Relaxed point defects in MnP4 (Cc)

Each is one defect in a periodic cell, named by the atoms that it adds and removes. Nearby atoms may have rearranged, and its site needn't be the most stable one. Unless it was free, the lattice is the bulk crystal's, which may come from another functional.

Mn in place of one P atom (Mn17P63, charge -1, atomic moments summing to 2.6 μB), loosely relaxed in r2SCAN:
80
Lattice="-10.1913 0 0.0058 0 10.5035 0 0.7167 0 -10.8353" pbc="T T T"
Mn -6.889 6.326 -10.798
Mn -1.819 6.308 -10.831
P -7.93 2.69 -10.568
P -2.833 2.67 -10.612
P -5.449 4.679 -10.589
P -0.322 4.686 -10.604
P -5.386 7.925 -10.6
P -0.292 7.918 -10.604
P -8.013 9.927 -10.598
P -2.909 9.914 -10.6
P -4.894 0.761 -8.701
P 0.197 0.764 -8.705
P -7.439 6.016 -8.69
P -2.347 6.006 -8.701
P -4.966 4.001 -8.539
P 0.118 3.994 -8.541
P -2.425 9.245 -8.549
P -7.519 9.254 -8.544
Mn -8.522 2.39 -8.408
Mn -3.425 2.395 -8.425
Mn -0.882 7.644 -8.425
Mn -5.974 7.652 -8.415
P -6.954 0.859 -7.983
P -1.862 0.852 -7.995
P -9.5 6.106 -7.974
P -4.404 6.117 -7.981
P -7.031 4.047 -7.712
P -1.939 4.042 -7.717
P -9.586 9.293 -7.722
P -4.492 9.292 -7.722
P -3.699 2.582 -6.057
P -1.148 7.838 -6.053
P -8.786 2.595 -6.047
P -6.256 7.837 -6.05
P -6.302 0.527 -5.879
P -1.213 0.527 -5.89
P -8.852 5.774 -5.863
P -3.756 5.785 -5.879
Mn -7.276 4.198 -5.407
Mn -2.203 4.2 -5.419
Mn -4.748 9.449 -5.417
Mn 0.355 9.464 -5.424
P -8.374 0.587 -5.177
P -3.293 0.567 -5.183
P -5.745 2.587 -5.184
P -0.666 2.589 -5.212
P -5.829 5.837 -5.172
P -0.73 5.837 -5.151
P -8.308 7.84 -5.175
P -3.203 7.84 -5.187
P -7.812 4.475 -3.256
P -2.718 4.508 -3.291
P -5.282 9.71 -3.279
P -0.173 9.751 -3.291
P -7.864 1.249 -3.118
P -2.835 1.184 -3.109
Mn -1.339 2.794 -3.094
P -5.332 6.509 -3.117
P -0.225 6.475 -3.114
Mn -6.305 2.843 -3.014
Mn -8.885 8.117 -3.011
Mn -3.78 8.09 -3.013
P -4.769 4.396 -2.573
P -7.334 9.63 -2.567
P -2.229 9.615 -2.573
Mn -9.955 4.249 -2.535
P -4.87 1.169 -2.3
P -9.952 1.254 -2.318
P -7.392 6.451 -2.292
P -2.292 6.471 -2.305
P -1.49 2.7 -0.682
P -6.599 2.668 -0.628
P -9.144 7.913 -0.635
P -4.055 7.913 -0.644
P -4.095 4.725 -0.46
P -6.652 9.979 -0.455
P -1.552 9.98 -0.465
P -9.14 4.735 -0.425
Mn -10.178 1.067 -0.002
Mn -5.077 1.05 0.003

Mn in place of one P atom (Mn17P63, charge -3, atomic moments summing to 0.9 μB), loosely relaxed in r2SCAN:
80
Lattice="-10.1913 0 0.0058 0 10.5035 0 0.7167 0 -10.8353" pbc="T T T"
Mn -6.889 6.326 -10.797
Mn -1.823 6.31 -10.829
P -7.946 2.703 -10.589
P -2.828 2.67 -10.622
P -5.457 4.678 -10.591
P -0.323 4.688 -10.627
P -5.387 7.919 -10.61
P -0.297 7.919 -10.608
P -8.016 9.927 -10.599
P -2.914 9.922 -10.602
P -4.897 0.763 -8.702
P 0.195 0.768 -8.705
P -7.445 6.01 -8.698
P -2.347 6.009 -8.705
P -2.424 9.243 -8.553
P -4.968 3.996 -8.54
P 0.127 4.003 -8.55
P -7.521 9.248 -8.545
Mn -8.517 2.391 -8.419
Mn -3.421 2.392 -8.431
Mn -0.874 7.649 -8.427
Mn -5.964 7.656 -8.415
P -1.863 0.849 -7.987
P -6.957 0.857 -7.982
P -9.497 6.103 -7.962
P -4.404 6.111 -7.976
P -7.034 4.049 -7.706
P -1.935 4.046 -7.719
P -9.588 9.299 -7.713
P -4.491 9.295 -7.72
P -3.703 2.585 -6.061
P -8.79 2.604 -6.046
P -6.26 7.833 -6.047
P -1.147 7.826 -6.045
P -6.303 0.533 -5.877
P -1.21 0.536 -5.882
P -8.847 5.776 -5.851
P -3.755 5.78 -5.869
Mn -7.276 4.204 -5.42
Mn -2.211 4.2 -5.43
Mn -4.752 9.447 -5.423
Mn 0.352 9.461 -5.418
P -8.378 0.591 -5.177
P -3.296 0.568 -5.188
P -5.747 2.597 -5.173
P -0.66 2.601 -5.165
P -5.835 5.836 -5.16
P -8.308 7.838 -5.155
P -3.202 7.837 -5.176
P -0.723 5.828 -5.124
P -2.673 4.497 -3.269
P -5.273 9.712 -3.276
P -0.161 9.753 -3.275
P -7.935 4.451 -3.242
P -2.834 1.205 -3.121
P -7.857 1.258 -3.116
Mn -1.355 2.766 -3.078
P -0.143 6.37 -3.069
P -5.324 6.514 -3.107
Mn -6.301 2.847 -3.013
Mn -8.874 8.123 -2.992
Mn -3.777 8.106 -3.006
P -4.758 4.4 -2.585
P -7.327 9.63 -2.575
P -2.226 9.632 -2.578
Mn -9.988 4.244 -2.537
P -4.87 1.18 -2.306
P -9.951 1.289 -2.315
P -7.39 6.434 -2.298
P -2.262 6.473 -2.31
P -1.477 2.709 -0.707
P -6.606 2.674 -0.637
P -9.144 7.905 -0.635
P -4.049 7.91 -0.644
P -9.165 4.733 -0.547
P -4.103 4.724 -0.464
P -6.654 9.976 -0.461
P -1.555 9.984 -0.468
Mn -10.181 1.066 0.004
Mn -5.085 1.054 0.004

P in place of one Mn atom (Mn15P65, charge +2), loosely relaxed in r2SCAN:
80
Lattice="-10.1913 0 0.0058 0 10.5035 0 0.7167 0 -10.8353" pbc="T T T"
Mn -6.936 6.273 -10.823
Mn -1.833 6.278 -10.83
P -8.038 2.547 -10.658
P -2.855 2.645 -10.63
P -5.49 4.64 -10.592
P -0.392 4.637 -10.616
P -5.407 7.893 -10.621
P -0.306 7.886 -10.634
P -8.027 9.893 -10.65
P -2.919 9.894 -10.623
P 0.211 0.791 -8.875
P -4.829 0.741 -8.715
P -7.467 6.037 -8.704
P -2.371 6.044 -8.701
P -7.516 9.235 -8.583
P -2.387 9.263 -8.572
P -4.953 3.992 -8.549
P 0.021 4.13 -8.5
Mn -3.414 2.409 -8.431
Mn -5.98 7.649 -8.432
Mn -0.86 7.671 -8.435
P -8.472 2.535 -8.206
P -6.836 0.771 -7.953
P -1.824 0.905 -8.02
P -4.421 6.129 -7.984
P -9.511 6.178 -7.961
P -2.009 4.075 -7.686
P -9.562 9.348 -7.739
P -4.446 9.287 -7.715
P -6.951 4.174 -7.593
P -3.698 2.592 -6.055
P -6.249 7.852 -6.058
P -1.146 7.856 -6.064
P -1.188 0.539 -5.914
P -8.778 2.633 -5.876
P -8.858 5.803 -5.853
P -3.759 5.789 -5.876
P -6.259 0.513 -5.85
Mn -7.286 4.209 -5.39
Mn -2.205 4.211 -5.414
Mn -9.821 9.467 -5.45
Mn -4.725 9.455 -5.423
P -8.354 0.56 -5.19
P -3.269 0.585 -5.202
P -5.734 2.59 -5.16
P -0.691 2.598 -5.195
P -0.744 5.848 -5.176
P -5.825 5.861 -5.161
P -3.198 7.842 -5.191
P -8.296 7.852 -5.182
P -2.724 4.495 -3.279
P -5.262 9.737 -3.292
P -0.176 9.735 -3.33
P -7.81 4.491 -3.245
P -7.876 1.236 -3.127
P -2.779 1.248 -3.14
P -5.332 6.506 -3.11
P -0.236 6.507 -3.116
Mn -6.337 2.849 -3.008
Mn -1.24 2.865 -3.036
Mn -8.88 8.105 -3.015
Mn -3.788 8.099 -3.023
P -9.877 4.383 -2.568
P -4.779 4.388 -2.567
P -7.318 9.632 -2.584
P -2.233 9.625 -2.615
P -9.953 1.193 -2.368
P -4.845 1.203 -2.311
P -7.398 6.461 -2.289
P -2.305 6.459 -2.297
P -1.533 2.619 -0.682
P -6.625 2.622 -0.602
P -9.16 7.877 -0.649
P -4.073 7.892 -0.646
P -4.122 4.701 -0.456
P -1.581 9.918 -0.523
P -6.66 9.952 -0.477
P -9.213 4.676 -0.426
Mn -0.054 0.963 -0.146
Mn -5.091 1.035 -0.008

P in place of one Mn atom (Mn15P65, charge -2), loosely relaxed in r2SCAN:
80
Lattice="-10.1913 0 0.0058 0 10.5035 0 0.7167 0 -10.8353" pbc="T T T"
Mn -6.966 6.245 -10.818
Mn -1.853 6.254 -10.812
P -3.038 9.829 -10.651
P -5.493 4.613 -10.571
P -0.397 4.655 -10.558
P -5.423 7.846 -10.628
P -0.336 7.886 -10.609
P -7.984 9.796 -10.626
P -2.963 2.527 -10.505
P -7.954 2.667 -10.495
P -4.831 0.877 -8.782
P 0.228 0.845 -8.724
P -7.436 6.038 -8.661
P -2.335 6.04 -8.66
P -2.434 9.29 -8.572
P -4.935 4.027 -8.491
P 0.152 4.022 -8.495
P -7.497 9.287 -8.545
Mn -5.97 7.676 -8.436
Mn -0.869 7.677 -8.428
Mn -8.45 2.488 -8.305
Mn -3.344 2.514 -8.248
P -6.888 0.924 -8.022
P -1.825 0.921 -8.009
P -9.487 6.148 -7.975
P -4.392 6.148 -7.984
P -4.487 9.381 -7.756
P -7.001 4.083 -7.677
P -1.906 4.087 -7.67
P -9.588 9.352 -7.741
P -6.239 7.853 -6.062
P -1.145 7.858 -6.062
P -8.783 2.598 -6.031
P -3.685 2.604 -6.014
P -6.272 0.54 -5.92
P -1.198 0.531 -5.891
P -8.845 5.789 -5.864
P -3.749 5.79 -5.87
Mn -7.273 4.219 -5.384
Mn -2.17 4.217 -5.369
Mn -9.829 9.452 -5.42
Mn -4.732 9.453 -5.44
P -8.346 0.577 -5.22
P -3.269 0.586 -5.188
P -5.737 2.598 -5.163
P -0.652 2.594 -5.182
P -5.826 5.845 -5.167
P -0.732 5.85 -5.169
P -8.299 7.846 -5.191
P -3.204 7.848 -5.195
P -7.822 4.488 -3.275
P -2.737 4.5 -3.277
P -5.278 9.733 -3.333
P -0.188 9.722 -3.301
P -7.842 1.237 -3.176
P -2.806 1.232 -3.141
P -5.335 6.495 -3.103
P -0.247 6.503 -3.109
Mn -6.351 2.857 -3.017
Mn -1.253 2.869 -3.012
Mn -8.893 8.094 -3.008
Mn -3.791 8.094 -3.022
P -9.877 4.393 -2.559
P -7.339 9.613 -2.603
P -2.259 9.627 -2.589
P -9.92 1.253 -2.504
P -4.789 4.373 -2.543
P -4.88 1.182 -2.346
P -7.409 6.445 -2.28
P -2.313 6.452 -2.274
P -6.641 2.587 -0.657
P -1.671 2.75 -0.701
P -9.183 7.839 -0.647
P -4.108 7.807 -0.647
P -6.67 9.897 -0.517
P -1.706 9.873 -0.476
P -4.136 4.635 -0.425
P -9.231 4.687 -0.44
P -0.052 1.156 -0.276
Mn -5.194 0.905 -0.168

P in place of one Mn atom (Mn15P65, charge -4), loosely relaxed in r2SCAN:
80
Lattice="-10.1913 0 0.0058 0 10.5035 0 0.7167 0 -10.8353" pbc="T T T"
Mn -6.96 6.229 -10.825
P -5.431 7.844 -10.654
P -7.999 2.523 -10.631
P -5.495 4.57 -10.592
P -0.444 4.58 -10.634
P -8.073 9.841 -10.641
P -2.963 9.821 -10.635
P -2.95 2.514 -10.541
P -0.402 7.768 -10.535
P -4.737 0.89 -8.794
P 0.194 0.858 -8.785
P -2.272 6.203 -8.774
P -7.426 6.058 -8.677
P -7.483 9.306 -8.567
P -4.884 4.078 -8.52
P 0.035 4.178 -8.472
Mn -5.948 7.701 -8.452
P -2.375 9.299 -8.531
P -8.506 2.542 -8.204
Mn -3.337 2.557 -8.239
Mn -0.762 7.813 -8.244
P -6.759 0.853 -8.021
P -1.812 0.976 -7.987
P -4.328 6.229 -8.05
P -9.472 6.252 -7.941
P -1.98 4.217 -7.689
P -9.524 9.419 -7.689
P -4.439 9.377 -7.739
P -6.886 4.198 -7.634
P -6.241 7.867 -6.069
P -3.681 2.629 -6.014
P -1.132 7.887 -6.013
P -6.256 0.552 -5.894
P -1.173 0.56 -5.889
P -8.823 2.64 -5.878
P -8.843 5.811 -5.851
P -3.739 5.827 -5.905
Mn -7.283 4.226 -5.398
Mn -2.19 4.249 -5.398
Mn -9.805 9.491 -5.392
Mn -4.731 9.472 -5.443
P -8.355 0.588 -5.186
P -3.257 0.602 -5.18
P -5.819 5.861 -5.187
P -0.728 5.867 -5.156
P -8.295 7.86 -5.167
P -3.194 7.865 -5.175
P -5.73 2.61 -5.145
P -0.69 2.611 -5.146
P -7.839 4.476 -3.262
P -2.75 4.483 -3.299
P -5.295 9.731 -3.324
P -0.19 9.731 -3.295
P -7.896 1.229 -3.114
P -2.799 1.227 -3.121
P -5.35 6.489 -3.112
P -0.254 6.485 -3.104
Mn -6.357 2.845 -3.026
Mn -1.276 2.853 -2.992
Mn -8.898 8.085 -3.003
Mn -3.819 8.1 -3.035
P -4.805 4.352 -2.567
P -7.354 9.606 -2.591
P -2.253 9.606 -2.57
P -9.902 4.368 -2.545
P -9.978 1.18 -2.313
P -4.885 1.173 -2.34
P -7.428 6.441 -2.281
P -2.342 6.425 -2.323
P -6.657 2.547 -0.657
P -4.092 7.799 -0.672
P -1.593 2.542 -0.622
P -9.237 7.819 -0.598
P -4.139 4.578 -0.461
P -1.597 9.836 -0.461
P -6.7 9.88 -0.504
P -9.233 4.613 -0.411
Mn -5.193 0.873 -0.163
Mn -2.636 6.122 -0.153
Mn -0.084 0.907 -0.119

P in place of one Mn atom (Mn15P65, charge -6), loosely relaxed in r2SCAN:
80
Lattice="-10.1913 0 0.0058 0 10.5035 0 0.7167 0 -10.8353" pbc="T T T"
P -8.018 2.48 -10.657
P -0.451 4.548 -10.653
P -5.533 4.538 -10.642
P -5.513 7.737 -10.558
P -8.07 9.788 -10.627
P -2.978 9.785 -10.627
P -2.967 2.487 -10.55
P -0.411 7.742 -10.548
P -4.714 0.915 -8.783
P 0.231 0.868 -8.778
P -7.336 6.21 -8.793
P -2.262 6.226 -8.78
P -4.891 4.113 -8.547
P 0.071 4.218 -8.492
P -7.448 9.324 -8.53
P -2.348 9.337 -8.522
P -8.446 2.584 -8.251
Mn -3.313 2.586 -8.258
Mn -5.88 7.829 -8.263
Mn -0.752 7.836 -8.256
P -6.741 0.891 -8.018
P -1.778 1.007 -7.998
P -9.406 6.304 -8.003
P -4.319 6.292 -8.034
P -1.953 4.244 -7.702
P -6.887 4.284 -7.697
P -9.506 9.432 -7.687
P -4.395 9.428 -7.711
P -3.672 2.64 -6.026
P -6.221 7.892 -6.029
P -1.123 7.894 -6.022
P -6.241 0.565 -5.886
P -1.162 0.574 -5.892
P -8.812 2.65 -5.911
P -8.819 5.835 -5.899
P -3.723 5.835 -5.911
Mn -7.271 4.237 -5.449
Mn -2.176 4.255 -5.409
Mn -9.8 9.502 -5.396
Mn -4.709 9.495 -5.407
P -8.349 0.6 -5.193
P -3.247 0.616 -5.174
P -5.727 2.624 -5.162
P -0.675 2.617 -5.152
P -5.8 5.867 -5.192
P -0.708 5.871 -5.182
P -8.281 7.871 -5.158
P -3.187 7.872 -5.17
P -7.845 4.464 -3.317
P -2.75 4.473 -3.311
P -5.296 9.719 -3.31
P -0.198 9.721 -3.299
P -7.895 1.215 -3.108
P -2.805 1.221 -3.111
P -5.355 6.47 -3.124
P -0.255 6.473 -3.118
Mn -6.357 2.829 -3.031
Mn -1.283 2.839 -3
Mn -8.91 8.085 -3.022
Mn -3.815 8.088 -3.026
P -9.909 4.339 -2.578
P -4.81 4.339 -2.579
P -7.357 9.582 -2.572
P -2.26 9.594 -2.566
P -9.986 1.163 -2.313
P -4.895 1.156 -2.33
P -7.446 6.407 -2.333
P -2.349 6.413 -2.327
P -6.66 2.498 -0.66
P -1.607 2.509 -0.619
P -9.245 7.761 -0.632
P -4.151 7.762 -0.638
P -9.246 4.562 -0.457
P -4.156 4.552 -0.475
P -6.7 9.8 -0.471
P -1.608 9.807 -0.46
Mn -5.197 0.836 -0.158
Mn -7.755 6.091 -0.16
Mn -2.648 6.098 -0.158
Mn -0.09 0.869 -0.121

P in place of one Mn atom (Mn15P65, charge -8), loosely relaxed in r2SCAN:
80
Lattice="-10.1913 0 0.0058 0 10.5035 0 0.7167 0 -10.8353" pbc="T T T"
P -5.519 4.527 -10.659
P -0.433 4.531 -10.659
P -7.998 2.462 -10.619
P -5.508 7.729 -10.569
P -0.411 7.722 -10.554
P -8.068 9.768 -10.612
P -2.976 9.775 -10.626
P -2.959 2.475 -10.526
P -4.724 0.917 -8.783
P 0.218 0.858 -8.755
P -7.335 6.221 -8.801
P -2.263 6.227 -8.818
P -4.904 4.114 -8.558
P 0.065 4.249 -8.509
P -7.451 9.328 -8.52
P -2.35 9.342 -8.513
Mn -3.336 2.573 -8.273
Mn -5.885 7.846 -8.275
Mn -0.753 7.846 -8.262
P -8.518 2.586 -8.207
P -4.327 6.313 -8.058
P -6.761 0.908 -8.026
P -1.794 1.017 -7.973
P -9.408 6.316 -8.006
P -6.906 4.292 -7.708
P -1.961 4.263 -7.75
P -9.515 9.44 -7.67
P -4.402 9.44 -7.704
P -3.689 2.69 -6.043
P -3.737 5.893 -5.959
P -6.235 7.924 -6.035
P -1.128 7.936 -6.024
P -6.256 0.599 -5.892
P -1.173 0.65 -5.859
P -8.869 2.698 -5.876
P -8.832 5.865 -5.908
Mn -2.243 4.387 -5.575
Mn -7.285 4.265 -5.462
Mn -9.81 9.532 -5.387
Mn -4.722 9.53 -5.406
P -8.368 0.634 -5.18
P -3.249 0.66 -5.154
P -5.739 2.652 -5.174
P -5.811 5.9 -5.215
P -0.746 5.898 -5.228
P -8.288 7.896 -5.169
P -3.202 7.902 -5.189
P -0.775 2.736 -5.044
P -2.672 4.357 -3.395
P -7.838 4.443 -3.316
P -5.281 9.709 -3.3
P -0.178 9.701 -3.276
P -7.877 1.194 -3.092
P -2.77 1.196 -3.071
P -5.334 6.445 -3.142
P -0.257 6.431 -3.136
Mn -6.337 2.81 -3.03
Mn -8.895 8.064 -3.026
Mn -3.809 8.07 -3.033
Mn -1.213 2.711 -2.816
P -9.893 4.286 -2.559
P -4.746 4.302 -2.626
P -7.338 9.56 -2.577
P -2.244 9.559 -2.561
P -2.339 6.334 -2.364
P -9.952 1.118 -2.262
P -4.874 1.14 -2.317
P -7.428 6.382 -2.336
P -6.655 2.487 -0.667
P -4.135 7.744 -0.651
P -1.596 2.486 -0.568
P -9.237 7.744 -0.636
P -4.137 4.53 -0.506
P -6.696 9.788 -0.469
P -9.228 4.541 -0.448
P -1.6 9.789 -0.448
Mn -5.198 0.823 -0.152
Mn -7.745 6.081 -0.161
Mn -2.638 6.085 -0.184
Mn -0.077 0.834 -0.073

P in place of one Mn atom (Mn15P65, charge +1, atomic moments summing to 0.8 μB), loosely relaxed in r2SCAN:
80
Lattice="-10.1913 0 0.0058 0 10.5035 0 0.7167 0 -10.8353" pbc="T T T"
Mn -6.933 6.274 -10.828
P -8 2.561 -10.644
P -2.853 2.644 -10.628
P -5.486 4.638 -10.598
P -0.381 4.633 -10.607
P -5.406 7.894 -10.622
P -0.303 7.889 -10.636
P -8.032 9.897 -10.644
P -2.921 9.891 -10.616
P 0.191 0.797 -8.841
P -4.836 0.739 -8.712
P -7.46 6.031 -8.705
P -2.368 6.049 -8.704
P -4.951 4.005 -8.551
P -7.521 9.237 -8.578
P -2.4 9.248 -8.562
P 0.021 4.119 -8.488
Mn -3.418 2.408 -8.432
Mn -5.979 7.653 -8.436
Mn -0.856 7.669 -8.439
P -8.478 2.529 -8.204
P -6.845 0.772 -7.957
P -1.829 0.889 -8.023
P -4.414 6.141 -7.996
P -9.509 6.173 -7.967
P -2.011 4.079 -7.691
P -9.574 9.349 -7.739
P -4.455 9.279 -7.713
P -6.94 4.171 -7.614
P -3.698 2.593 -6.056
P -6.252 7.852 -6.059
P -1.148 7.855 -6.07
P -6.265 0.513 -5.854
P -1.19 0.542 -5.916
P -8.795 2.631 -5.874
P -8.856 5.801 -5.86
P -3.758 5.794 -5.884
Mn -7.281 4.215 -5.396
Mn -2.204 4.217 -5.419
Mn -9.828 9.465 -5.444
Mn -4.728 9.454 -5.421
P -8.361 0.563 -5.191
P -3.27 0.585 -5.2
P -5.736 2.592 -5.168
P -0.688 2.597 -5.182
P -5.825 5.858 -5.169
P -0.742 5.851 -5.179
P -3.197 7.843 -5.189
P -8.299 7.852 -5.185
P -7.812 4.488 -3.256
P -2.724 4.495 -3.284
P -5.265 9.738 -3.291
P -0.174 9.74 -3.323
P -7.873 1.237 -3.129
P -2.782 1.247 -3.137
P -5.333 6.506 -3.113
P -0.234 6.504 -3.119
Mn -6.325 2.849 -3.013
Mn -1.251 2.864 -3.026
Mn -8.88 8.104 -3.017
Mn -3.789 8.101 -3.02
P -9.876 4.383 -2.568
P -4.776 4.39 -2.57
P -7.321 9.634 -2.581
P -2.231 9.626 -2.606
P -9.948 1.197 -2.354
P -4.846 1.203 -2.309
P -7.4 6.459 -2.292
P -2.303 6.46 -2.3
P -1.524 2.618 -0.672
P -6.626 2.625 -0.63
P -9.157 7.878 -0.649
P -4.071 7.89 -0.644
P -4.119 4.701 -0.458
P -1.577 9.925 -0.509
P -6.663 9.952 -0.474
P -9.202 4.665 -0.426
Mn -0.053 0.961 -0.14
Mn -5.093 1.034 -0.005
Mn -2.543 6.273 0.001

P in place of one Mn atom (Mn15P65, charge -5, atomic moments summing to 0.8 μB), loosely relaxed in r2SCAN:
80
Lattice="-10.1913 0 0.0058 0 10.5035 0 0.7167 0 -10.8353" pbc="T T T"
P -8.049 2.475 -10.672
P -0.458 4.549 -10.659
P -5.534 4.54 -10.64
P -5.514 7.736 -10.559
P -8.068 9.788 -10.633
P -2.978 9.792 -10.633
P -2.969 2.488 -10.546
P -0.413 7.742 -10.548
P -4.713 0.913 -8.785
P 0.242 0.858 -8.81
P -7.345 6.208 -8.792
P -2.263 6.221 -8.779
P -4.895 4.1 -8.546
P 0.07 4.228 -8.503
P -7.444 9.318 -8.537
P -2.342 9.349 -8.53
P -8.437 2.588 -8.258
Mn -3.318 2.582 -8.253
Mn -5.876 7.823 -8.264
Mn -0.751 7.842 -8.257
P -6.74 0.885 -8.012
P -1.778 1.017 -7.998
P -9.409 6.307 -7.997
P -4.325 6.273 -8.024
P -1.953 4.238 -7.703
P -6.901 4.288 -7.667
P -9.495 9.437 -7.687
P -4.392 9.431 -7.71
P -3.668 2.64 -6.019
P -6.223 7.889 -6.031
P -1.126 7.892 -6.024
P -6.238 0.56 -5.88
P -1.164 0.569 -5.893
P -8.785 2.653 -5.908
P -8.821 5.837 -5.89
P -3.721 5.829 -5.903
Mn -7.27 4.232 -5.436
Mn -2.17 4.25 -5.408
Mn -9.801 9.498 -5.401
Mn -4.711 9.492 -5.409
P -8.345 0.591 -5.191
P -3.25 0.612 -5.177
P -5.723 2.618 -5.16
P -0.675 2.618 -5.174
P -5.795 5.872 -5.181
P -0.708 5.872 -5.178
P -8.279 7.871 -5.152
P -3.187 7.87 -5.167
P -7.84 4.468 -3.304
P -2.747 4.475 -3.31
P -5.295 9.721 -3.311
P -0.199 9.719 -3.304
P -7.895 1.217 -3.109
P -2.801 1.223 -3.116
P -5.352 6.471 -3.116
P -0.257 6.479 -3.114
Mn -6.361 2.83 -3.032
Mn -1.266 2.839 -3.013
Mn -8.911 8.091 -3.016
Mn -3.816 8.091 -3.021
P -9.907 4.343 -2.581
P -4.808 4.339 -2.576
P -7.355 9.583 -2.573
P -2.261 9.595 -2.575
P -9.986 1.163 -2.329
P -4.891 1.155 -2.328
P -7.444 6.414 -2.328
P -2.351 6.415 -2.325
P -6.662 2.498 -0.635
P -1.617 2.514 -0.631
P -9.246 7.76 -0.629
P -4.15 7.762 -0.632
P -9.258 4.574 -0.463
P -4.157 4.55 -0.473
P -6.699 9.801 -0.471
P -1.612 9.801 -0.473
Mn -5.2 0.843 -0.156
Mn -7.759 6.087 -0.156
Mn -2.651 6.096 -0.156
Mn -0.092 0.879 -0.126
